Relaxed structures from a DFT study of the aqueous cleavage of the Si-N bond of Si(NHSiH3)2(NH2)-NH2 (a cluster model of silicon nitride) by HF2⁻; 3 further explicit waters

They can include metastable forms and fragments. Learned potentials proposed many of the starting structures.

The reactants' complex (2 F, 19 H, 4 N, 3 O and 3 Si atoms, charge -1, singlet), relaxed in B3LYP-D4 in a continuum of water:
31
pbc="F F F"
N -1.725 -1.482 0.965
Si -0.386 -0.615 0.346
N 1.164 -1.231 0.682
Si 1.662 -2.862 0.972
N -0.571 -0.362 -1.327
Si 0.628 -0.608 -2.557
N -0.476 1.002 1.16
F -2.504 2.389 0.162
F 1.446 2.547 0.198
O 3.321 0.805 0.419
O -0.555 3.341 -1.398
O -4.019 0.252 0.187
H -1.805 -1.611 1.974
H -1.984 -2.346 0.489
H 1.94 -0.548 0.64
H 2.021 -3.105 2.395
H 2.855 -3.186 0.149
H 0.548 -3.771 0.61
H -1.463 0.015 -1.65
H 1.819 0.258 -2.368
H -0.004 -0.281 -3.858
H 1.102 -2.015 -2.586
H -0.482 0.948 2.184
H 0.342 1.616 0.87
H -1.338 1.545 0.852
H 2.633 1.53 0.335
H 3.771 0.98 1.258
H -1.323 3.014 -0.867
H 0.231 3.079 -0.859
H -3.504 1.102 0.15
H -3.345 -0.401 0.473

The products' complex (2 F, 19 H, 4 N, 3 O and 3 Si atoms, charge -1, singlet), relaxed in B3LYP-D4 in a continuum of water:
31
pbc="F F F"
N -1.559 0.405 -1.274
Si -1.254 0.352 0.455
N -2.296 1.186 1.582
Si -3.679 0.547 2.373
N 0.09 -0.597 1.034
Si 0.078 -2.268 1.422
N 3.431 -0.701 -0.125
F -0.223 1.775 0.312
F -2.279 -1.073 0.594
O 0.483 -0.954 -2.671
O 2.179 1.251 -3.269
O 2.353 1.792 -0.616
H -2.418 -0.042 -1.59
H 2.912 -1.388 -0.678
H -2.045 2.145 1.812
H -3.397 -0.625 3.247
H -4.227 1.621 3.25
H -4.775 0.14 1.452
H 0.989 -0.127 1.1
H -0.286 -3.16 0.287
H 1.462 -2.638 1.835
H -0.82 -2.626 2.554
H 3.417 -1.033 0.842
H 1.074 -0.218 -2.935
H 4.404 -0.75 -0.436
H -0.238 -0.505 -2.148
H -1.475 1.318 -1.718
H 1.697 1.957 -3.723
H 2.232 1.541 -2.319
H 1.436 1.785 -0.27
H 2.733 0.892 -0.379

An intermediate (2 F, 19 H, 4 N, 3 O and 3 Si atoms, charge -1, singlet), relaxed in B3LYP-D4 in a continuum of water:
31
pbc="F F F"
N -0.445 0.968 -1.422
Si -0.677 0.509 0.507
N 0.232 -0.971 0.224
Si 0.403 -2.234 1.395
N 0.181 1.954 0.96
Si 0.601 2.424 2.565
N -2.405 0.448 0.249
F -0.86 0.097 2.189
F -0.445 -1.525 -2.619
O 2.092 -1.001 -3.08
O -2.731 -1.956 -1.359
O 2.85 -0.082 -0.461
H -0.605 0.132 -2.02
H -1.062 1.719 -1.744
H 0.159 -1.33 -0.736
H 1.244 -1.811 2.542
H 1.097 -3.364 0.717
H -0.874 -2.773 1.935
H 0.508 2.583 0.23
H -0.57 2.693 3.441
H 1.374 3.692 2.456
H 1.461 1.438 3.27
H -2.829 1.067 -0.44
H -2.983 0.435 1.087
H 0.512 1.271 -1.625
H 2.405 -0.654 -2.219
H 1.135 -1.218 -2.924
H -2.697 -1.186 -0.742
H -1.892 -1.86 -1.879
H 2.866 0.883 -0.376
H 1.956 -0.347 -0.124

An intermediate (2 F, 19 H, 4 N, 3 O and 3 Si atoms, charge -1, singlet), relaxed in B3LYP-D4 in a continuum of water:
31
pbc="F F F"
N -1.733 1.604 0.677
Si -0.291 0.621 0.806
N 0.682 0.436 -0.643
Si 1.942 1.513 -1.126
N 0.165 -0.213 2.264
Si 1.225 0.384 3.484
N -1.366 -0.96 0.23
F 0.663 1.99 1.302
F -1.312 -0.734 -2.539
O -2.165 1.755 -2.186
O 0.021 -2.929 -2.596
O 1.761 -2.284 -0.489
H -2.639 1.189 0.886
H -1.684 2.526 1.106
H 0.189 0.008 -1.435
H 2.433 1.047 -2.453
H 3.087 1.483 -0.183
H 1.532 2.934 -1.295
H -0.192 -1.152 2.427
H 1.337 -0.679 4.521
H 0.731 1.612 4.163
H 2.6 0.675 2.998
H -2.243 -1.075 0.745
H -1.586 -0.906 -0.784
H -0.601 -3.64 -2.384
H -1.863 0.837 -2.401
H -2.018 1.811 -1.21
H -0.53 -2.089 -2.599
H 1.179 -2.601 -1.217
H 1.516 -1.334 -0.419
H -0.84 -1.83 0.351

An intermediate (2 F, 19 H, 4 N, 3 O and 3 Si atoms, charge -1, singlet), relaxed in B3LYP-D4 in a continuum of water:
31
pbc="F F F"
N 0.084 -1.159 1.104
Si 0.634 0.498 0.224
N 1.41 -0.377 -1.044
Si 2.183 0.291 -2.438
N 1.358 1.084 1.679
Si 2.13 2.615 1.896
N -1.159 0.865 0.034
F 1.001 1.99 -0.576
F -2.131 -0.171 2.367
O -0.915 -3.007 -1.022
O -3.771 -1.441 0.726
O -2.35 -0.933 -1.518
H -0.274 -1.863 0.433
H -0.687 -0.957 1.777
H 1.407 -1.394 -1.003
H 3.331 1.175 -2.111
H 2.705 -0.856 -3.229
H 1.261 1.06 -3.314
H 1.362 0.482 2.5
H 3.298 2.821 1.001
H 2.623 2.651 3.299
H 1.214 3.77 1.709
H -1.639 0.211 -0.688
H -1.656 0.683 0.936
H -3.188 -0.981 1.385
H -0.181 -3.045 -1.652
H 0.851 -1.607 1.614
H -1.483 -2.209 -1.319
H -3.321 -1.269 -0.147
H -1.333 1.832 -0.25
H -2.765 -0.757 -2.373
